Relaxed structures from a DFT study of these cases:
- tetrakis(dimethylamido)molybdenum adsorbed on TiN(111), with a full layer of O in the places of the next N, and H on one O in three
- the reaction O-H* + Mo(NMe2)4 → O-Mo(NMe2)3* + HNMe2 (Mo(NMe2)4 = tetrakis(dimethylamido)molybdenum) on TiN(111), with a full layer of O in the places of the next N, and H on one O in three

They can include metastable forms and reference structures, such as a clean host or a free molecule. Learned potentials proposed many of the starting structures, and made any amorphous part.

A slab (C6H21MoN39O24Ti48), relaxed in r2SCAN+rVV10 with the first 48 atoms held:
139
Lattice="10.3475 0 0 -5.1737 8.9612 0 0 0 32.5" pbc="T T F"
O 1.725 0 6
O 6.898 0 6
O -0.862 1.494 6
O 4.311 1.494 6
O 1.725 2.987 6
O 6.898 2.987 6
O -0.862 4.481 6
O 4.311 4.481 6
O -3.449 5.974 6
O 1.725 5.974 6
O -0.862 7.468 6
O 4.312 7.468 6
Ti 3.449 0 6.95
Ti 8.623 0 6.95
Ti 0.862 1.494 6.95
Ti 6.036 1.494 6.95
Ti -1.725 2.987 6.95
Ti 3.449 2.987 6.95
Ti 0.862 4.481 6.95
Ti 6.036 4.481 6.95
Ti -1.725 5.974 6.95
Ti 3.449 5.974 6.95
Ti -4.311 7.468 6.95
Ti 0.862 7.468 6.95
N 0 0 8.17
N 5.174 0 8.17
N 2.587 1.494 8.17
N 7.761 1.494 8.17
N 0 2.987 8.17
N 5.174 2.987 8.17
N -2.587 4.481 8.17
N 2.587 4.481 8.17
N 0 5.974 8.17
N 5.174 5.974 8.17
N -2.587 7.468 8.17
N 2.587 7.468 8.17
Ti 1.725 0 9.389
Ti 6.898 0 9.389
Ti -0.862 1.494 9.389
Ti 4.311 1.494 9.389
Ti 1.725 2.987 9.389
Ti 6.898 2.987 9.389
Ti -0.862 4.481 9.389
Ti 4.311 4.481 9.389
Ti -3.449 5.974 9.389
Ti 1.725 5.974 9.389
Ti -0.862 7.468 9.389
Ti 4.312 7.468 9.389
N 0.863 1.489 10.611
N 6.034 1.497 10.613
N -1.718 2.984 10.612
N 3.453 2.984 10.614
N 0.858 4.476 10.614
N 6.033 4.48 10.616
N -1.727 5.976 10.611
N 3.446 5.976 10.616
N -4.31 7.467 10.612
N 0.86 7.471 10.612
N -1.728 8.957 10.612
N 3.445 8.956 10.613
Ti 5.161 0.007 11.841
Ti 2.586 1.496 11.833
Ti 7.764 1.494 11.843
Ti 0.013 2.965 11.845
Ti 2.585 4.475 11.844
Ti 7.764 4.465 11.822
Ti 0.001 5.975 11.838
Ti 5.167 5.983 11.828
Ti -2.593 7.462 11.849
Ti 2.57 7.463 11.839
Ti 5.162 8.954 11.83
Ti 5.175 2.989 11.855
N -0.868 1.509 13.055
N 4.312 1.498 13.074
N 1.712 2.997 13.055
N 6.882 2.984 13.064
N -0.869 4.487 13.067
N 4.308 4.452 13.074
N -3.448 5.981 13.06
N 1.737 5.987 13.062
N -0.869 7.46 13.054
N 4.315 7.463 13.074
N -3.451 8.945 13.064
N 1.749 8.948 13.071
Ti 3.506 0.001 14.243
Ti 6.089 1.422 14.245
Ti 0.878 1.47 14.178
Ti 8.535 3.006 14.24
Ti 6.077 4.543 14.231
Ti 0.897 4.56 14.238
Ti 3.485 5.887 14.24
Ti 0.798 7.462 14.237
Ti 8.702 0.059 14.253
Ti 3.346 2.937 14.263
Ti -1.728 5.994 14.305
Ti 6.025 7.462 14.316
O 5.189 0.004 15.258
O 7.771 1.494 15.266
O 0.009 3.013 15.344
O -2.585 4.482 15.263
O 2.58 4.466 15.27
O 0 5.972 15.268
O 5.166 5.963 15.255
O 0.02 0.026 15.389
O 2.502 1.404 15.373
O 5.166 2.986 15.374
O -2.566 7.475 15.369
O 2.594 7.464 15.38
H 0.052 3.022 16.306
H 5.167 3.011 16.336
H 2.579 7.448 16.342
Mo -3.502 8.822 16.835
H 9.354 1.492 17.003
H -0.954 7.118 17.232
H 6.216 5.17 17.448
H -2.573 5.978 17.449
H 4.224 6.365 17.548
H 4.847 1.531 17.604
N 3.4 0.034 17.716
N 6.117 7.246 17.716
H 0.222 8.331 17.715
C 6.793 5.981 17.908
C -0.787 7.95 17.911
C -0.555 1.672 17.982
H 3.198 2.114 17.973
H 4.211 8.09 17.997
N 0.732 1.019 18.133
C 4.733 7.143 18.135
C 3.918 1.315 18.152
H -0.481 2.76 18.164
H 9.076 1.306 18.732
H -0.823 7.582 18.946
H 6.893 5.765 18.982
H 4.18 1.3 19.22
H 4.667 6.855 19.193
C 1.064 0.968 19.549
H 2.033 0.502 19.705
H 1.072 1.975 19.988
H 0.312 0.383 20.098

A slab (C6H21MoN39O24Ti48, net moment 0.8 μB), relaxed in r2SCAN+rVV10 with the first 48 atoms held:
139
Lattice="10.3475 0 0 -5.1737 8.9612 0 0 0 32.5" pbc="T T F"
O 1.725 0 6
O 6.898 0 6
O -0.862 1.494 6
O 4.311 1.494 6
O 1.725 2.987 6
O 6.898 2.987 6
O -0.862 4.481 6
O 4.311 4.481 6
O -3.449 5.974 6
O 1.725 5.974 6
O -0.862 7.468 6
O 4.312 7.468 6
Ti 3.449 0 6.95
Ti 8.623 0 6.95
Ti 0.862 1.494 6.95
Ti 6.036 1.494 6.95
Ti -1.725 2.987 6.95
Ti 3.449 2.987 6.95
Ti 0.862 4.481 6.95
Ti 6.036 4.481 6.95
Ti -1.725 5.974 6.95
Ti 3.449 5.974 6.95
Ti -4.311 7.468 6.95
Ti 0.862 7.468 6.95
N 0 0 8.17
N 5.174 0 8.17
N 2.587 1.494 8.17
N 7.761 1.494 8.17
N 0 2.987 8.17
N 5.174 2.987 8.17
N -2.587 4.481 8.17
N 2.587 4.481 8.17
N 0 5.974 8.17
N 5.174 5.974 8.17
N -2.587 7.468 8.17
N 2.587 7.468 8.17
Ti 1.725 0 9.389
Ti 6.898 0 9.389
Ti -0.862 1.494 9.389
Ti 4.311 1.494 9.389
Ti 1.725 2.987 9.389
Ti 6.898 2.987 9.389
Ti -0.862 4.481 9.389
Ti 4.311 4.481 9.389
Ti -3.449 5.974 9.389
Ti 1.725 5.974 9.389
Ti -0.862 7.468 9.389
Ti 4.312 7.468 9.389
N 0.863 1.491 10.611
N 6.036 1.497 10.615
N -1.72 2.987 10.615
N 3.455 2.986 10.614
N 0.858 4.476 10.615
N 6.033 4.479 10.614
N -1.726 5.976 10.61
N 3.445 5.975 10.615
N -4.309 7.467 10.61
N 0.864 7.47 10.615
N -1.727 8.958 10.61
N 3.445 8.956 10.613
Ti 5.16 0.008 11.84
Ti 2.59 1.5 11.826
Ti 7.765 1.493 11.845
Ti 2.583 4.475 11.841
Ti 7.759 4.475 11.834
Ti 0.002 5.975 11.837
Ti 5.171 5.987 11.837
Ti -2.588 7.465 11.848
Ti 5.162 8.96 11.825
Ti 0.014 2.964 11.85
Ti 5.177 2.988 11.855
Ti 2.582 7.464 11.854
N -0.867 1.507 13.059
N 4.314 1.497 13.075
N 1.711 2.995 13.057
N 6.884 2.981 13.068
N -0.868 4.488 13.071
N 4.306 4.451 13.074
N -3.441 5.973 13.051
N 1.736 5.986 13.066
N -0.868 7.46 13.054
N 4.304 7.463 13.07
N 1.747 8.95 13.076
N -3.447 8.952 13.051
Ti 3.501 0.001 14.243
Ti 0.881 1.459 14.18
Ti 8.538 3.004 14.246
Ti 6.076 4.539 14.234
Ti 0.892 4.565 14.24
Ti 3.481 5.881 14.246
Ti 6.004 7.424 14.239
Ti 0.791 7.462 14.241
Ti 8.707 0.054 14.255
Ti 6.096 1.419 14.25
Ti 3.347 2.939 14.26
Ti -1.736 5.994 14.299
O 5.183 0.004 15.266
O 7.779 1.49 15.277
O 0.013 3.01 15.346
O -2.587 4.482 15.268
O 2.577 4.463 15.276
O -0.007 5.976 15.276
O 5.164 5.959 15.259
O 0.078 0 15.401
O 2.504 1.405 15.39
O 5.167 2.986 15.374
O -2.611 7.52 15.368
O 2.595 7.463 15.383
H 0.066 3.038 16.306
H 5.164 3.024 16.336
H 2.58 7.451 16.345
Mo -3.456 8.853 16.854
H 9.382 1.489 17.012
H -0.947 7.12 17.285
H 6.206 5.215 17.405
H -2.567 5.988 17.409
H 4.931 1.501 17.554
H 4.251 6.431 17.581
N 3.442 0.059 17.742
N -4.196 7.282 17.744
H 0.239 8.306 17.801
H 3.297 2.151 17.887
C 6.805 5.998 17.883
C -0.53 1.691 17.988
C -0.782 7.948 17.972
N 0.774 1.075 18.145
C 3.996 1.344 18.109
H 4.261 8.144 18.069
H -0.485 2.781 18.157
C 4.774 7.19 18.181
H 9.113 1.313 18.744
H 6.916 5.748 18.948
H -0.856 7.581 19.005
H 4.25 1.374 19.178
H 4.718 6.877 19.233
C 1.113 1.044 19.557
H 2.1 0.618 19.715
H 1.082 2.054 19.989
H 0.387 0.433 20.114

A slab (C6H21MoN39O24Ti48, net moment 0.8 μB), relaxed in r2SCAN+rVV10 with the first 48 atoms held:
139
Lattice="10.3475 0 0 -5.1737 8.9612 0 0 0 32.5" pbc="T T F"
O 1.725 0 6
O 6.898 0 6
O -0.862 1.494 6
O 4.312 1.494 6
O 1.725 2.987 6
O 6.898 2.987 6
O -0.862 4.481 6
O 4.312 4.481 6
O -3.449 5.974 6
O 1.725 5.974 6
O -0.862 7.468 6
O 4.312 7.468 6
Ti 3.449 0 6.95
Ti 8.623 0 6.95
Ti 0.862 1.494 6.95
Ti 6.036 1.494 6.95
Ti -1.725 2.987 6.95
Ti 3.449 2.987 6.95
Ti 0.862 4.481 6.95
Ti 6.036 4.481 6.95
Ti -1.725 5.974 6.95
Ti 3.449 5.974 6.95
Ti -4.312 7.468 6.95
Ti 0.862 7.468 6.95
N 0 0 8.169
N 5.174 0 8.169
N 2.587 1.494 8.169
N 7.761 1.494 8.169
N 0 2.987 8.169
N 5.174 2.987 8.169
N -2.587 4.481 8.169
N 2.587 4.481 8.169
N 0 5.974 8.169
N 5.174 5.974 8.169
N -2.587 7.468 8.169
N 2.587 7.468 8.169
Ti 1.725 0 9.389
Ti 6.898 0 9.389
Ti -0.862 1.494 9.389
Ti 4.312 1.494 9.389
Ti 1.725 2.987 9.389
Ti 6.898 2.987 9.389
Ti -0.862 4.481 9.389
Ti 4.312 4.481 9.389
Ti -3.449 5.974 9.389
Ti 1.725 5.974 9.389
Ti -0.862 7.468 9.389
Ti 4.312 7.468 9.389
N 0.863 1.492 10.611
N 6.036 1.497 10.615
N -1.72 2.987 10.615
N 3.455 2.986 10.614
N 0.858 4.476 10.615
N 6.033 4.479 10.614
N -1.726 5.976 10.611
N 3.445 5.976 10.615
N -4.309 7.467 10.61
N 0.864 7.471 10.615
N -1.727 8.958 10.61
N 3.445 8.956 10.613
Ti 5.16 0.008 11.84
Ti 2.59 1.5 11.826
Ti 7.765 1.494 11.845
Ti 2.583 4.475 11.841
Ti 7.76 4.475 11.834
Ti 0.002 5.975 11.837
Ti 5.171 5.988 11.837
Ti -2.588 7.465 11.848
Ti 5.162 8.96 11.825
Ti 0.014 2.964 11.851
Ti 5.177 2.988 11.856
Ti 2.582 7.464 11.855
N -0.867 1.507 13.059
N 4.314 1.497 13.076
N 1.711 2.995 13.057
N 6.884 2.981 13.068
N -0.868 4.489 13.071
N 4.306 4.452 13.074
N -3.441 5.974 13.051
N 1.736 5.987 13.067
N -0.868 7.461 13.054
N 4.305 7.464 13.07
N -3.447 8.952 13.051
N 1.747 8.95 13.076
Ti 3.501 0.001 14.244
Ti 0.881 1.459 14.18
Ti 8.538 3.005 14.246
Ti 6.076 4.54 14.234
Ti 0.892 4.565 14.239
Ti 3.481 5.881 14.247
Ti 6.005 7.425 14.24
Ti 0.791 7.462 14.241
Ti 8.707 0.054 14.255
Ti 6.096 1.419 14.251
Ti 3.347 2.939 14.26
Ti -1.736 5.993 14.299
O 5.183 0.004 15.267
O 7.779 1.491 15.277
O 0.013 3.01 15.346
O -2.587 4.483 15.268
O 2.577 4.463 15.276
O -0.007 5.977 15.275
O 5.164 5.959 15.259
O 0.077 0 15.401
O 2.504 1.405 15.39
O 5.168 2.987 15.374
O -2.611 7.52 15.369
O 2.594 7.463 15.383
H 0.066 3.04 16.306
H 5.165 3.026 16.336
H 2.578 7.452 16.345
Mo -3.458 8.854 16.855
H 9.381 1.492 17.01
H -0.943 7.131 17.279
H 6.209 5.217 17.407
H -2.565 5.992 17.412
H 4.924 1.509 17.557
H 4.252 6.431 17.579
N 3.438 0.064 17.745
N -4.196 7.284 17.747
H 0.237 8.316 17.811
H 3.29 2.156 17.893
C 6.807 6.001 17.886
C -0.532 1.693 17.986
C -0.784 7.954 17.972
N 0.77 1.075 18.145
C 3.99 1.35 18.114
H 4.259 8.143 18.07
H -0.487 2.784 18.156
C 4.773 7.19 18.181
H 9.109 1.315 18.741
H 6.918 5.75 18.951
H -0.864 7.579 19.003
H 4.245 1.38 19.183
H 4.716 6.874 19.232
C 1.108 1.044 19.558
H 2.092 0.611 19.717
H 1.084 2.055 19.988
H 0.377 0.439 20.115

A slab (C8H28MoN40O24Ti48), relaxed in r2SCAN+rVV10 with the first 48 atoms held:
149
Lattice="10.3475 0 0 -5.1737 8.9612 0 0 0 32.5" pbc="T T F"
O 1.725 0 6
O 6.898 0 6
O -0.862 1.494 6
O 4.311 1.494 6
O 1.725 2.987 6
O 6.898 2.987 6
O -0.862 4.481 6
O 4.311 4.481 6
O -3.449 5.974 6
O 1.725 5.974 6
O -0.862 7.468 6
O 4.312 7.468 6
Ti 3.449 0 6.95
Ti 8.623 0 6.95
Ti 0.862 1.494 6.95
Ti 6.036 1.494 6.95
Ti -1.725 2.987 6.95
Ti 3.449 2.987 6.95
Ti 0.862 4.481 6.95
Ti 6.036 4.481 6.95
Ti -1.725 5.974 6.95
Ti 3.449 5.974 6.95
Ti -4.311 7.468 6.95
Ti 0.862 7.468 6.95
N 0 0 8.17
N 5.174 0 8.17
N 2.587 1.494 8.17
N 7.761 1.494 8.17
N 0 2.987 8.17
N 5.174 2.987 8.17
N -2.587 4.481 8.17
N 2.587 4.481 8.17
N 0 5.974 8.17
N 5.174 5.974 8.17
N -2.587 7.468 8.17
N 2.587 7.468 8.17
Ti 1.725 0 9.389
Ti 6.898 0 9.389
Ti -0.862 1.494 9.389
Ti 4.311 1.494 9.389
Ti 1.725 2.987 9.389
Ti 6.898 2.987 9.389
Ti -0.862 4.481 9.389
Ti 4.311 4.481 9.389
Ti -3.449 5.974 9.389
Ti 1.725 5.974 9.389
Ti -0.862 7.468 9.389
Ti 4.312 7.468 9.389
N 0.859 1.496 10.614
N 6.035 1.496 10.612
N -1.72 2.986 10.613
N 3.453 2.986 10.612
N 0.86 4.476 10.611
N 6.033 4.477 10.612
N -1.728 5.979 10.612
N 3.447 5.977 10.611
N -4.309 7.468 10.612
N 0.866 7.467 10.611
N -1.728 8.957 10.612
N 3.447 8.957 10.612
Ti 2.584 1.492 11.834
Ti 7.761 1.492 11.835
Ti 5.176 2.985 11.848
Ti -2.586 4.479 11.832
Ti 2.588 4.477 11.832
Ti -0.005 5.972 11.832
Ti 5.17 5.973 11.835
Ti -0.001 8.958 11.832
Ti 5.173 8.959 11.839
Ti 0.003 2.99 11.851
Ti -2.591 7.469 11.851
Ti 2.588 7.468 11.852
N -0.859 1.496 13.073
N 4.316 1.503 13.065
N 1.711 2.984 13.067
N 6.885 2.987 13.065
N -0.857 4.469 13.065
N 4.316 4.47 13.067
N -3.443 5.983 13.067
N 1.729 5.982 13.06
N -0.875 7.466 13.066
N 4.297 7.468 13.067
N -3.444 8.95 13.069
N 1.732 8.95 13.064
Ti 3.488 0.069 14.244
Ti 6.078 1.42 14.243
Ti 3.365 2.989 14.246
Ti 8.542 2.987 14.24
Ti 0.901 4.551 14.238
Ti 6.077 4.55 14.246
Ti -1.679 5.903 14.248
Ti 3.482 5.92 14.247
Ti 0.799 7.468 14.246
Ti 5.952 7.467 14.245
Ti 8.651 0.047 14.269
Ti 0.902 1.419 14.251
O 5.175 0.001 15.26
O 2.589 1.491 15.278
O 7.76 1.499 15.262
O 2.588 4.479 15.272
O 7.76 4.477 15.277
O 0.001 5.976 15.276
O 5.176 5.968 15.268
O 5.171 8.958 15.284
O 0.003 2.994 15.384
O 5.171 2.983 15.377
O -2.59 7.465 15.381
O 2.57 7.451 15.387
H 5.188 2.949 16.338
H 0.025 3.043 16.345
H -2.617 7.454 16.342
H 2.468 7.33 16.386
H 9.158 1.428 17.16
H -0.39 7.832 17.281
H 1.855 4.904 17.41
H 4.057 5.643 17.417
H 7.034 3.055 17.486
H 3.712 0.171 17.81
H 4.502 7.255 17.927
H 0.532 5.897 18.036
N 2.428 6.823 18.062
C -0.941 8.221 18.135
C 8.855 1.222 18.191
C 1.578 5.632 18.181
C 3.838 6.419 18.158
N 7.416 1.176 18.315
H 9.292 0.235 18.425
H 5.701 2.344 18.447
C 6.785 2.469 18.383
H -1.701 7.485 18.445
H -1.035 1.947 18.883
Mo 1.869 8.411 19.137
H 1.699 5.156 19.166
H 4.079 6.028 19.157
N -0.036 8.492 19.242
H 7.11 3.059 19.257
H 3.867 0.973 20.12
C 4.41 0.058 20.392
H -1.507 8.295 20.751
H 4.177 8.862 20.921
N 2.306 7.914 20.974
H 5.096 0.29 21.205
H 0.583 6.774 21.355
C 3.565 8.268 21.604
C 1.506 7.073 21.852
H 4.138 7.376 21.897
H 2.053 6.164 22.135
H 3.403 8.864 22.513
H 1.247 7.598 22.784
